Relaxed structures from a DFT study of O at the Σ13 (31-40)[0001] symmetric tilt grain boundary in hcp Ru

They can include metastable forms and reference structures, such as a clean host or a free molecule. Learned potentials proposed many of the starting structures, and made any amorphous part.

A periodic cell (ORu96), relaxed in r2SCAN:
97
Lattice="10.8164 0 0 -5.4082 9.3673 0 0 0 12.787" pbc="T T T"
Ru 0.096 1.505 0.998
Ru 8.037 1.506 0.997
Ru 2.706 1.552 1.046
Ru 5.429 1.551 1.047
Ru 1.395 3.914 1.018
Ru 6.738 3.915 1.018
Ru -1.341 3.996 0.997
Ru -2.685 6.232 1.047
Ru 0.003 6.232 1.047
Ru 4.067 8.543 1.019
Ru -4.047 8.589 1.047
Ru 1.365 8.59 1.047
Ru 4.066 3.891 1.05
Ru 2.71 6.241 1.051
Ru 5.424 6.242 1.051
Ru -1.341 8.58 1.05
O -1.343 2.336 2.359
Ru 9.474 0.572 3.237
Ru 1.396 0.756 3.203
Ru 4.067 0.782 3.18
Ru 6.737 0.756 3.203
Ru 2.711 3.124 3.188
Ru 5.421 3.123 3.187
Ru 0.187 3.217 3.236
Ru 7.946 3.218 3.235
Ru -1.342 5.495 3.203
Ru 1.366 5.451 3.188
Ru 4.066 5.458 3.186
Ru 6.767 5.452 3.188
Ru -2.7 7.796 3.179
Ru 0.016 7.796 3.179
Ru 2.722 7.8 3.188
Ru 5.41 7.801 3.187
Ru 0.014 1.552 5.325
Ru 2.72 1.552 5.324
Ru 5.414 1.553 5.325
Ru 8.119 1.552 5.325
Ru -1.342 3.9 5.325
Ru 1.379 3.907 5.348
Ru 4.067 3.898 5.324
Ru 6.754 3.906 5.347
Ru -2.694 6.244 5.324
Ru 0.011 6.244 5.324
Ru 2.715 6.238 5.324
Ru 5.417 6.237 5.324
Ru -4.042 8.576 5.323
Ru -1.342 8.58 5.309
Ru 1.358 8.577 5.323
Ru 4.067 8.561 5.347
Ru 1.363 0.774 7.441
Ru 4.066 0.769 7.448
Ru 6.769 0.774 7.441
Ru 9.475 0.774 7.445
Ru 0.009 3.116 7.444
Ru 8.123 3.116 7.444
Ru -1.342 5.459 7.441
Ru 4.066 5.458 7.448
Ru -2.69 7.803 7.447
Ru 0.006 7.803 7.448
Ru 2.72 3.114 7.452
Ru 5.412 3.115 7.453
Ru 1.364 5.464 7.453
Ru 6.769 5.464 7.453
Ru 2.71 7.796 7.453
Ru 5.423 7.795 7.453
Ru 0.011 1.555 9.574
Ru 2.717 1.552 9.576
Ru 5.416 1.552 9.576
Ru 8.123 1.555 9.573
Ru -1.342 3.897 9.573
Ru 1.365 3.897 9.574
Ru 4.066 3.9 9.576
Ru 6.769 3.897 9.573
Ru -2.693 6.242 9.576
Ru 0.009 6.241 9.576
Ru 2.717 6.237 9.576
Ru 5.416 6.237 9.577
Ru -4.042 8.58 9.576
Ru -1.341 8.58 9.579
Ru 1.36 8.58 9.576
Ru 4.067 8.578 9.574
Ru 1.371 0.77 11.691
Ru 4.066 0.773 11.706
Ru 6.762 0.769 11.69
Ru 9.475 0.766 11.695
Ru 0.017 3.121 11.695
Ru 2.719 3.117 11.698
Ru 5.414 3.117 11.699
Ru 8.115 3.121 11.695
Ru -1.342 5.468 11.691
Ru 1.366 5.462 11.7
Ru 4.066 5.458 11.71
Ru 6.768 5.463 11.699
Ru -2.693 7.8 11.706
Ru 0.01 7.8 11.705
Ru 2.713 7.795 11.699
Ru 5.42 7.796 11.699

A periodic cell (ORu144), relaxed in r2SCAN with the first 24 atoms held:
145
Lattice="8.5247 0 0 4.2623 9.7498 0 0 0 23.9904" pbc="T T T"
Ru 3.197 2.252 0.565
Ru 7.459 2.252 0.565
Ru 5.328 8.077 0.669
Ru 9.591 8.077 0.669
Ru 7.459 9.561 0.87
Ru 11.722 9.561 0.87
Ru 5.328 5.434 0.982
Ru 9.591 5.434 0.982
Ru 3.197 6.902 1.822
Ru 7.459 6.902 1.822
Ru 5.328 2.799 1.96
Ru 9.591 2.799 1.96
Ru 5.328 7.674 22.031
Ru 9.591 7.674 22.031
Ru 3.197 2.027 22.169
Ru 7.459 2.027 22.169
Ru 1.066 0.559 23.008
Ru 5.328 0.559 23.008
Ru 3.197 4.686 23.12
Ru 7.459 4.686 23.12
Ru 5.328 3.202 23.321
Ru 9.591 3.202 23.321
Ru 3.197 7.127 23.426
Ru 7.459 7.127 23.426
Ru 3.194 4.314 2.211
Ru 7.456 4.314 2.211
Ru 1.061 0.193 2.476
Ru 5.322 0.193 2.476
Ru 3.191 1.636 3.035
Ru 7.455 1.636 3.034
Ru 5.323 7.288 3.23
Ru 9.585 7.287 3.23
Ru 7.452 8.795 3.571
Ru 11.714 8.794 3.569
Ru 5.321 4.686 3.737
Ru 9.584 4.685 3.738
Ru 3.188 6.153 4.314
Ru 7.45 6.154 4.314
Ru 1.058 2.053 4.52
Ru 5.318 2.052 4.518
Ru 7.451 3.556 4.849
Ru 3.188 3.555 4.854
Ru 5.317 9.189 5.069
Ru 9.58 9.189 5.067
Ru 3.184 0.922 5.61
Ru 7.448 0.926 5.598
Ru 5.314 6.556 5.809
Ru 9.578 6.556 5.809
Ru 7.444 8.062 6.167
Ru 11.706 8.062 6.167
Ru 5.319 3.947 6.363
Ru 9.578 3.945 6.364
Ru 3.182 5.426 6.903
Ru 7.442 5.43 6.906
Ru 1.05 1.312 7.123
Ru 5.311 1.32 7.114
Ru 3.183 2.819 7.452
Ru 7.446 2.817 7.45
Ru 5.305 8.465 7.664
Ru 9.566 8.465 7.662
Ru 3.177 0.186 8.23
Ru 7.438 0.193 8.214
Ru 5.307 5.827 8.407
Ru 9.571 5.824 8.4
Ru 7.435 7.328 8.748
Ru 11.7 7.335 8.748
Ru 5.311 3.224 8.93
Ru 9.577 3.233 8.941
Ru 3.187 4.67 9.496
Ru 7.443 4.673 9.496
Ru 1.055 0.549 9.736
Ru 5.288 0.571 9.736
Ru 3.178 2.077 10.028
Ru 7.459 2.068 10.011
Ru 5.319 7.708 10.174
Ru 9.547 7.704 10.153
Ru 11.587 9.185 10.853
Ru 7.443 9.192 11.006
Ru 9.559 5.044 11.118
Ru 5.317 5.085 11.131
Ru 3.146 6.511 11.287
Ru 7.456 6.534 11.322
Ru 5.366 2.649 11.409
Ru 9.611 2.615 11.425
Ru 7.456 1.744 12.647
Ru 5.324 7.368 12.593
Ru 9.571 7.475 12.559
O 3.958 8.827 12.598
Ru 3.263 1.699 12.657
Ru 5.354 0.201 12.83
Ru 1.189 0.284 13.015
Ru 3.207 4.318 13.01
Ru 7.467 4.337 13.028
Ru 5.348 2.843 13.825
Ru 9.609 2.846 13.827
Ru 3.186 6.897 13.987
Ru 7.48 6.937 13.973
Ru 9.601 5.434 14.241
Ru 5.346 5.415 14.257
Ru 7.505 9.567 14.505
Ru 11.742 9.59 14.471
Ru 9.614 8.105 15.038
Ru 5.363 8.104 15.052
Ru 3.22 2.455 15.241
Ru 7.479 2.452 15.253
Ru 5.356 0.947 15.588
Ru 1.098 0.959 15.608
Ru 3.208 5.055 15.761
Ru 7.48 5.058 15.762
Ru 5.344 3.586 16.33
Ru 9.607 3.589 16.33
Ru 7.48 7.695 16.535
Ru 11.74 7.696 16.534
Ru 5.341 6.186 16.871
Ru 9.603 6.194 16.872
Ru 3.22 0.555 17.091
Ru 7.477 0.552 17.089
Ru 5.34 8.824 17.63
Ru 9.607 8.82 17.626
Ru 3.212 3.186 17.826
Ru 7.474 3.188 17.823
Ru 1.081 1.683 18.19
Ru 5.344 1.68 18.183
Ru 3.208 5.8 18.378
Ru 7.471 5.798 18.383
Ru 5.34 4.316 18.922
Ru 9.602 4.316 18.923
Ru 7.47 8.43 19.138
Ru 11.733 8.429 19.137
Ru 5.338 6.926 19.468
Ru 9.601 6.927 19.468
Ru 3.208 1.276 19.678
Ru 7.469 1.277 19.681
Ru 5.337 9.56 20.255
Ru 9.6 9.559 20.252
Ru 3.205 3.921 20.421
Ru 7.468 3.921 20.423
Ru 1.071 2.414 20.763
Ru 5.334 2.412 20.76
Ru 3.204 6.511 20.956
Ru 7.466 6.512 20.956
Ru 5.333 5.069 21.515
Ru 9.596 5.069 21.516
Ru 7.463 9.189 21.78
Ru 11.726 9.189 21.782

A periodic cell (ORu144), relaxed in r2SCAN with the first 24 atoms held:
145
Lattice="8.5247 0 0 4.2623 9.7498 0 0 0 23.9904" pbc="T T T"
Ru 3.197 2.252 0.565
Ru 7.459 2.252 0.565
Ru 5.328 8.077 0.669
Ru 9.591 8.077 0.669
Ru 7.459 9.561 0.87
Ru 11.722 9.561 0.87
Ru 5.328 5.434 0.982
Ru 9.591 5.434 0.982
Ru 3.197 6.902 1.822
Ru 7.459 6.902 1.822
Ru 5.328 2.799 1.96
Ru 9.591 2.799 1.96
Ru 5.328 7.674 22.031
Ru 9.591 7.674 22.031
Ru 3.197 2.027 22.169
Ru 7.459 2.027 22.169
Ru 1.066 0.559 23.008
Ru 5.328 0.559 23.008
Ru 3.197 4.686 23.12
Ru 7.459 4.686 23.12
Ru 5.328 3.202 23.321
Ru 9.591 3.202 23.321
Ru 3.197 7.127 23.426
Ru 7.459 7.127 23.426
Ru 3.197 4.313 2.213
Ru 7.459 4.312 2.214
Ru 1.066 0.189 2.474
Ru 5.328 0.191 2.471
Ru 3.197 1.63 3.029
Ru 7.46 1.63 3.032
Ru 5.328 7.281 3.229
Ru 9.59 7.28 3.229
Ru 7.46 8.791 3.568
Ru 11.722 8.791 3.57
Ru 5.328 4.679 3.737
Ru 9.59 4.678 3.736
Ru 3.196 6.143 4.312
Ru 7.459 6.144 4.311
Ru 1.067 2.044 4.517
Ru 5.327 2.045 4.511
Ru 7.46 3.546 4.849
Ru 3.196 3.548 4.85
Ru 5.331 9.182 5.068
Ru 9.589 9.181 5.07
Ru 3.196 0.915 5.603
Ru 7.458 0.912 5.614
Ru 5.328 6.543 5.807
Ru 9.591 6.548 5.808
Ru 11.721 8.05 6.16
Ru 7.458 8.052 6.166
Ru 5.327 3.938 6.36
Ru 9.59 3.937 6.359
Ru 3.192 5.427 6.909
Ru 7.462 5.413 6.898
Ru 1.064 1.304 7.108
Ru 5.326 1.308 7.103
Ru 3.189 2.81 7.449
Ru 7.456 2.811 7.447
Ru 5.312 8.448 7.662
Ru 9.601 8.452 7.65
Ru 3.194 0.178 8.198
Ru 7.469 0.184 8.194
Ru 5.325 5.798 8.385
Ru 9.59 5.804 8.405
Ru 7.473 7.3 8.717
Ru 3.197 7.315 8.756
Ru 5.326 3.2 8.942
Ru 9.588 3.212 8.943
Ru 7.451 4.647 9.496
Ru 3.196 4.667 9.49
Ru 1.103 0.547 9.721
Ru 5.253 0.604 9.676
Ru 7.485 2.047 10.033
Ru 3.19 2.071 10.023
Ru 5.396 7.645 10.147
Ru 9.512 7.682 10.181
Ru 7.375 9.178 11.029
Ru 5.317 5.038 11.131
Ru 9.591 5.055 11.106
O 10.287 9.294 11.161
Ru 3.207 6.526 11.317
Ru 7.445 6.506 11.337
Ru 12.226 9.175 11.309
Ru 5.36 2.611 11.427
Ru 9.622 2.618 11.428
Ru 9.527 7.39 12.608
Ru 5.338 7.471 12.55
Ru 3.224 1.7 12.683
Ru 7.502 1.728 12.695
Ru 5.298 0.142 12.977
Ru 1.156 0.245 12.974
Ru 3.186 4.34 13.008
Ru 7.456 4.345 13.019
Ru 5.332 2.863 13.829
Ru 9.602 2.867 13.838
Ru 3.206 6.959 13.951
Ru 7.445 6.952 13.998
Ru 5.324 5.444 14.232
Ru 9.596 5.448 14.26
Ru 7.47 9.571 14.538
Ru 11.737 9.581 14.488
Ru 5.323 8.123 15.041
Ru 9.616 8.119 15.049
Ru 3.204 2.468 15.25
Ru 7.462 2.473 15.254
Ru 1.069 0.971 15.607
Ru 5.339 0.964 15.589
Ru 3.201 5.072 15.763
Ru 7.46 5.068 15.768
Ru 5.332 3.599 16.333
Ru 9.594 3.598 16.338
Ru 7.463 7.707 16.539
Ru 11.729 7.705 16.537
Ru 5.33 6.2 16.871
Ru 9.594 6.199 16.876
Ru 3.207 0.566 17.096
Ru 7.461 0.566 17.096
Ru 5.333 8.832 17.627
Ru 9.595 8.831 17.63
Ru 3.201 3.198 17.829
Ru 7.462 3.196 17.831
Ru 1.07 1.69 18.194
Ru 5.331 1.695 18.197
Ru 3.201 5.809 18.38
Ru 7.462 5.807 18.384
Ru 5.331 4.325 18.925
Ru 9.594 4.325 18.926
Ru 7.462 8.437 19.142
Ru 11.726 8.436 19.138
Ru 5.331 6.934 19.468
Ru 9.592 6.935 19.469
Ru 3.199 1.283 19.684
Ru 7.462 1.283 19.68
Ru 5.331 9.565 20.256
Ru 9.593 9.565 20.256
Ru 3.199 3.926 20.424
Ru 7.463 3.926 20.424
Ru 1.067 2.418 20.763
Ru 5.33 2.418 20.761
Ru 3.199 6.515 20.956
Ru 7.461 6.515 20.956
Ru 5.329 5.072 21.517
Ru 9.592 5.072 21.519
Ru 7.461 9.191 21.781
Ru 11.723 9.19 21.78

A periodic cell (ORu144), relaxed in r2SCAN with the first 24 atoms held:
145
Lattice="8.5247 0 0 4.2623 9.7498 0 0 0 23.9904" pbc="T T T"
Ru 3.197 2.252 0.565
Ru 7.459 2.252 0.565
Ru 5.328 8.077 0.669
Ru 9.591 8.077 0.669
Ru 7.459 9.561 0.87
Ru 11.722 9.561 0.87
Ru 5.328 5.434 0.982
Ru 9.591 5.434 0.982
Ru 3.197 6.902 1.822
Ru 7.459 6.902 1.822
Ru 5.328 2.799 1.96
Ru 9.591 2.799 1.96
Ru 5.328 7.674 22.031
Ru 9.591 7.674 22.031
Ru 3.197 2.027 22.169
Ru 7.459 2.027 22.169
Ru 1.066 0.559 23.008
Ru 5.328 0.559 23.008
Ru 3.197 4.686 23.12
Ru 7.459 4.686 23.12
Ru 5.328 3.202 23.321
Ru 9.591 3.202 23.321
Ru 3.197 7.127 23.426
Ru 7.459 7.127 23.426
Ru 3.192 4.315 2.211
Ru 7.455 4.316 2.211
Ru 1.059 0.197 2.474
Ru 5.321 0.197 2.474
Ru 3.189 1.64 3.035
Ru 7.452 1.642 3.036
Ru 5.322 7.295 3.228
Ru 9.584 7.296 3.228
Ru 7.45 8.802 3.568
Ru 11.713 8.803 3.566
Ru 5.318 4.691 3.737
Ru 9.581 4.692 3.736
Ru 3.186 6.162 4.31
Ru 7.446 6.16 4.31
Ru 1.052 2.062 4.522
Ru 5.315 2.063 4.522
Ru 3.183 3.562 4.854
Ru 7.445 3.564 4.854
Ru 5.314 9.203 5.069
Ru 9.577 9.204 5.068
Ru 3.179 0.942 5.611
Ru 7.443 0.938 5.609
Ru 5.312 6.57 5.8
Ru 9.571 6.571 5.795
Ru 7.442 8.075 6.164
Ru 11.703 8.075 6.163
Ru 5.305 3.957 6.366
Ru 9.574 3.959 6.364
Ru 3.178 5.448 6.877
Ru 7.436 5.441 6.897
Ru 1.046 1.328 7.122
Ru 5.304 1.33 7.12
Ru 3.173 2.836 7.465
Ru 7.436 2.834 7.459
Ru 5.305 8.476 7.656
Ru 9.571 8.477 7.657
Ru 3.174 0.198 8.219
Ru 7.431 0.205 8.231
Ru 5.299 5.843 8.4
Ru 9.564 5.845 8.389
Ru 7.431 7.346 8.741
Ru 11.698 7.347 8.737
Ru 5.293 3.25 8.958
Ru 9.563 3.256 8.956
Ru 3.165 4.732 9.505
Ru 7.423 4.704 9.473
Ru 1.041 0.575 9.735
Ru 5.293 0.587 9.743
Ru 3.167 2.102 10.046
Ru 7.42 2.092 10.021
Ru 5.304 7.748 10.165
Ru 9.555 7.743 10.152
Ru 5.319 5.081 11.046
Ru 9.523 5.12 11.005
Ru 7.436 9.203 10.957
Ru 11.68 9.241 10.96
Ru 3.188 6.598 11.302
Ru 7.426 6.576 11.316
Ru 9.549 2.532 11.41
Ru 5.279 2.575 11.434
Ru 2.986 4.059 12.138
Ru 5.337 7.466 12.569
Ru 9.618 7.497 12.552
Ru 3.158 1.539 12.659
Ru 7.445 1.632 12.661
Ru 1.024 0.134 12.876
Ru 5.329 0.165 12.874
Ru 7.519 4.287 12.925
Ru 9.6 2.8 13.802
Ru 5.377 2.763 13.854
O 3.908 4.167 13.902
Ru 7.508 6.921 13.95
Ru 3.197 6.962 13.939
Ru 9.612 5.389 14.163
Ru 5.397 5.457 14.298
Ru 7.473 9.509 14.521
Ru 11.74 9.517 14.518
Ru 5.348 8.06 15.046
Ru 9.602 8.074 15.047
Ru 7.487 2.422 15.242
Ru 3.217 2.39 15.274
Ru 1.08 0.919 15.589
Ru 5.357 0.905 15.607
Ru 7.508 5.047 15.746
Ru 3.216 5.076 15.792
Ru 5.368 3.571 16.35
Ru 9.611 3.567 16.315
Ru 7.484 7.671 16.54
Ru 11.738 7.673 16.542
Ru 5.364 6.177 16.891
Ru 9.613 6.166 16.868
Ru 3.211 0.539 17.078
Ru 7.483 0.535 17.094
Ru 5.346 8.807 17.628
Ru 9.606 8.807 17.63
Ru 3.215 3.17 17.832
Ru 7.484 3.17 17.826
Ru 1.079 1.667 18.183
Ru 5.344 1.66 18.188
Ru 3.214 5.776 18.369
Ru 7.483 5.779 18.382
Ru 5.345 4.304 18.927
Ru 9.603 4.299 18.921
Ru 7.474 8.414 19.141
Ru 11.735 8.416 19.137
Ru 5.343 6.91 19.471
Ru 9.606 6.907 19.467
Ru 3.207 1.262 19.679
Ru 7.472 1.264 19.68
Ru 5.338 9.55 20.252
Ru 9.601 9.55 20.252
Ru 3.207 3.915 20.42
Ru 7.469 3.911 20.42
Ru 1.074 2.402 20.761
Ru 5.335 2.402 20.762
Ru 3.205 6.506 20.96
Ru 7.469 6.505 20.957
Ru 5.337 5.065 21.517
Ru 9.598 5.063 21.513
Ru 7.464 9.186 21.779
Ru 11.728 9.186 21.779

A periodic cell (ORu144), relaxed in r2SCAN with the first 24 atoms held:
145
Lattice="8.5247 0 0 4.2623 9.7498 0 0 0 23.9904" pbc="T T T"
Ru 3.197 2.252 0.565
Ru 7.459 2.252 0.565
Ru 5.328 8.077 0.669
Ru 9.591 8.077 0.669
Ru 7.459 9.561 0.87
Ru 11.722 9.561 0.87
Ru 5.328 5.434 0.982
Ru 9.591 5.434 0.982
Ru 3.197 6.902 1.822
Ru 7.459 6.902 1.822
Ru 5.328 2.799 1.96
Ru 9.591 2.799 1.96
Ru 5.328 7.674 22.031
Ru 9.591 7.674 22.031
Ru 3.197 2.027 22.169
Ru 7.459 2.027 22.169
Ru 1.066 0.559 23.008
Ru 5.328 0.559 23.008
Ru 3.197 4.686 23.12
Ru 7.459 4.686 23.12
Ru 5.328 3.202 23.321
Ru 9.591 3.202 23.321
Ru 3.197 7.127 23.426
Ru 7.459 7.127 23.426
Ru 3.196 4.315 2.209
Ru 7.459 4.315 2.208
Ru 1.064 0.195 2.475
Ru 5.327 0.195 2.474
Ru 3.195 1.641 3.034
Ru 7.459 1.641 3.034
Ru 5.327 7.293 3.231
Ru 9.589 7.293 3.229
Ru 7.458 8.799 3.571
Ru 11.72 8.798 3.571
Ru 5.328 4.692 3.735
Ru 9.589 4.691 3.737
Ru 3.195 6.161 4.313
Ru 7.457 6.161 4.314
Ru 1.065 2.059 4.518
Ru 5.325 2.061 4.515
Ru 3.196 3.564 4.853
Ru 7.457 3.563 4.851
Ru 5.327 9.196 5.072
Ru 9.589 9.197 5.067
Ru 3.194 0.932 5.602
Ru 7.457 0.935 5.597
Ru 5.324 6.566 5.807
Ru 9.589 6.562 5.807
Ru 7.456 8.07 6.169
Ru 11.719 8.069 6.171
Ru 5.328 3.956 6.363
Ru 9.588 3.951 6.363
Ru 3.199 5.436 6.897
Ru 7.452 5.438 6.9
Ru 1.063 1.326 7.114
Ru 5.325 1.327 7.106
Ru 3.196 2.828 7.449
Ru 7.459 2.827 7.448
Ru 5.321 8.476 7.669
Ru 9.583 8.476 7.665
Ru 3.188 0.205 8.218
Ru 7.459 0.21 8.21
Ru 5.323 5.85 8.413
Ru 9.591 5.834 8.386
Ru 7.448 7.342 8.754
Ru 11.722 7.351 8.771
Ru 5.325 3.244 8.932
Ru 9.59 3.246 8.94
Ru 3.197 4.689 9.481
Ru 7.461 4.69 9.484
Ru 1.078 0.567 9.734
Ru 5.318 0.587 9.703
Ru 3.186 2.099 10.02
Ru 7.472 2.095 10.015
Ru 9.563 7.682 10.146
Ru 5.343 7.744 10.218
Ru 11.576 9.162 10.832
Ru 7.537 9.212 10.902
Ru 5.329 5.05 11.068
Ru 9.598 5.044 11.099
Ru 3.191 6.53 11.32
Ru 7.485 6.532 11.327
Ru 5.343 2.641 11.414
Ru 9.593 2.622 11.444
Ru 5.356 7.266 12.605
Ru 9.603 7.448 12.561
O 12.314 9.614 12.623
Ru 3.273 1.693 12.652
Ru 7.373 1.728 12.67
Ru 5.725 9.702 12.719
Ru 5.271 0.139 12.846
Ru 3.202 4.288 12.999
Ru 7.484 4.316 12.993
Ru 5.337 2.841 13.836
Ru 9.605 2.793 13.82
Ru 3.196 6.886 13.984
Ru 7.496 6.908 13.985
Ru 9.6 5.382 14.231
Ru 5.337 5.37 14.296
Ru 7.505 9.533 14.521
Ru 11.656 9.514 14.523
Ru 5.345 8.087 15.02
Ru 9.585 8.069 15.05
Ru 3.197 2.432 15.245
Ru 7.477 2.445 15.256
Ru 1.07 0.919 15.596
Ru 5.335 0.936 15.606
Ru 3.199 5.027 15.776
Ru 7.474 5.031 15.773
Ru 5.333 3.565 16.343
Ru 9.598 3.57 16.331
Ru 7.46 7.683 16.536
Ru 11.725 7.689 16.518
Ru 5.332 6.172 16.87
Ru 9.598 6.172 16.875
Ru 3.199 0.541 17.102
Ru 7.462 0.545 17.105
Ru 5.327 8.807 17.626
Ru 9.593 8.809 17.629
Ru 3.202 3.171 17.828
Ru 7.465 3.171 17.828
Ru 1.071 1.666 18.177
Ru 5.333 1.668 18.191
Ru 3.201 5.785 18.386
Ru 7.462 5.786 18.385
Ru 5.333 4.306 18.922
Ru 9.595 4.304 18.922
Ru 7.462 8.418 19.139
Ru 11.726 8.418 19.137
Ru 5.33 6.915 19.471
Ru 9.594 6.914 19.467
Ru 3.2 1.266 19.681
Ru 7.463 1.269 19.686
Ru 5.33 9.551 20.251
Ru 9.594 9.551 20.252
Ru 3.2 3.915 20.419
Ru 7.463 3.916 20.422
Ru 1.068 2.404 20.763
Ru 5.329 2.404 20.765
Ru 3.198 6.507 20.959
Ru 7.461 6.506 20.959
Ru 5.329 5.066 21.516
Ru 9.593 5.065 21.514
Ru 7.46 9.187 21.78
Ru 11.723 9.186 21.781

A periodic cell (ORu144), relaxed in r2SCAN with the first 24 atoms held:
145
Lattice="8.5247 0 0 4.2623 9.7498 0 0 0 23.9904" pbc="T T T"
Ru 3.197 2.252 0.565
Ru 7.459 2.252 0.565
Ru 5.328 8.077 0.669
Ru 9.591 8.077 0.669
Ru 7.459 9.561 0.87
Ru 11.722 9.561 0.87
Ru 5.328 5.434 0.982
Ru 9.591 5.434 0.982
Ru 3.197 6.902 1.822
Ru 7.459 6.902 1.822
Ru 5.328 2.799 1.96
Ru 9.591 2.799 1.96
Ru 5.328 7.674 22.031
Ru 9.591 7.674 22.031
Ru 3.197 2.027 22.169
Ru 7.459 2.027 22.169
Ru 1.066 0.559 23.008
Ru 5.328 0.559 23.008
Ru 3.197 4.686 23.12
Ru 7.459 4.686 23.12
Ru 5.328 3.202 23.321
Ru 9.591 3.202 23.321
Ru 3.197 7.127 23.426
Ru 7.459 7.127 23.426
Ru 3.196 4.314 2.209
Ru 7.458 4.314 2.212
Ru 1.063 0.19 2.475
Ru 5.325 0.189 2.475
Ru 3.196 1.636 3.028
Ru 7.457 1.63 3.032
Ru 5.327 7.285 3.23
Ru 9.587 7.285 3.23
Ru 7.457 8.793 3.571
Ru 11.718 8.791 3.573
Ru 5.325 4.681 3.736
Ru 9.589 4.681 3.736
Ru 3.194 6.148 4.311
Ru 7.456 6.145 4.308
Ru 1.06 2.046 4.522
Ru 5.325 2.047 4.52
Ru 7.456 3.55 4.85
Ru 3.194 3.55 4.851
Ru 5.325 9.188 5.07
Ru 9.587 9.187 5.072
Ru 3.19 0.922 5.603
Ru 7.452 0.919 5.608
Ru 5.321 6.552 5.807
Ru 9.586 6.553 5.806
Ru 7.453 8.068 6.17
Ru 11.717 8.058 6.165
Ru 5.325 3.944 6.358
Ru 9.584 3.944 6.358
Ru 3.189 5.424 6.902
Ru 7.452 5.424 6.908
Ru 1.057 1.309 7.106
Ru 5.324 1.303 7.111
Ru 3.196 2.83 7.442
Ru 7.457 2.813 7.446
Ru 5.307 8.446 7.666
Ru 9.583 8.446 7.668
Ru 3.208 0.169 8.189
Ru 7.434 0.173 8.219
Ru 5.317 5.811 8.399
Ru 9.592 5.807 8.404
Ru 7.452 7.283 8.715
Ru 11.708 7.327 8.757
Ru 5.321 3.23 8.942
Ru 9.585 3.225 8.94
Ru 7.456 4.648 9.46
Ru 3.193 4.676 9.483
Ru 0.965 0.534 9.755
Ru 5.386 0.525 9.766
Ru 3.228 2.09 10.005
Ru 7.446 2.075 10.025
O 2.858 0.101 10.209
Ru 5.286 7.68 10.184
Ru 9.583 7.699 10.194
Ru 11.696 9.165 11.021
Ru 5.32 5.01 11.109
Ru 9.62 5.007 11.095
Ru 7.472 6.413 11.303
Ru 3.209 6.513 11.337
Ru 5.328 2.598 11.429
Ru 9.568 2.602 11.432
Ru 7.531 8.849 11.895
Ru 5.359 7.4 12.573
Ru 9.594 7.38 12.581
Ru 3.202 1.706 12.709
Ru 7.465 1.684 12.679
Ru 1.045 0.192 12.941
Ru 5.38 0.206 12.948
Ru 3.212 4.347 13.03
Ru 7.47 4.303 13.031
Ru 5.351 2.85 13.831
Ru 9.594 2.85 13.831
Ru 3.21 6.946 13.977
Ru 7.472 6.942 13.952
Ru 5.345 5.432 14.259
Ru 9.596 5.425 14.264
Ru 7.475 9.577 14.485
Ru 11.735 9.559 14.517
Ru 5.347 8.109 15.03
Ru 9.599 8.111 15.031
Ru 3.207 2.452 15.244
Ru 7.47 2.45 15.254
Ru 1.08 0.948 15.591
Ru 5.339 0.95 15.595
Ru 7.468 5.046 15.788
Ru 3.208 5.061 15.766
Ru 5.332 3.583 16.335
Ru 9.603 3.582 16.336
Ru 7.469 7.696 16.526
Ru 11.732 7.695 16.532
Ru 5.339 6.188 16.873
Ru 9.596 6.188 16.872
Ru 3.205 0.56 17.115
Ru 7.468 0.55 17.093
Ru 5.341 8.82 17.626
Ru 9.595 8.82 17.627
Ru 3.205 3.187 17.827
Ru 7.467 3.189 17.827
Ru 1.072 1.682 18.191
Ru 5.336 1.682 18.192
Ru 3.204 5.803 18.383
Ru 7.467 5.805 18.383
Ru 5.334 4.319 18.922
Ru 9.598 4.319 18.923
Ru 7.465 8.429 19.138
Ru 11.728 8.431 19.138
Ru 5.333 6.929 19.47
Ru 9.596 6.928 19.47
Ru 3.202 1.279 19.683
Ru 7.465 1.276 19.682
Ru 5.333 9.56 20.253
Ru 9.595 9.56 20.253
Ru 3.202 3.923 20.425
Ru 7.464 3.922 20.423
Ru 1.068 2.414 20.762
Ru 5.332 2.414 20.762
Ru 3.2 6.512 20.957
Ru 7.463 6.51 20.958
Ru 5.331 5.069 21.516
Ru 9.593 5.069 21.516
Ru 7.462 9.189 21.781
Ru 11.724 9.189 21.779
